Relaxed crystal structures

LaCuS2 (P21/c), relaxed in HSE06:
{"group": "P2_1/c", "cell": {"a": 6.652, "b": 7.303, "c": 6.919, "beta": 98.6}, "sites": [["La", "4e", 0.3081, 0.0531, 0.1984], ["Cu", "4e", 0.0828, 0.6595, 0.0579], ["S", "4e", 0.0836, 0.3834, 0.2756], ["S", "4e", 0.5865, 0.2721, -0.0005]]}

CuSbS2 (Pnma), relaxed in HSE06:
{"group": "Pnma", "cell": {"a": 6.074, "b": 3.803, "c": 14.585}, "sites": [["Cu", "4c", 0.7522, 0.75, 0.172], ["Sb", "4c", 0.2326, 0.25, 0.0652], ["S", "4c", 0.6256, 0.25, 0.095], ["S", "4c", 0.1337, 0.75, 0.176]]}
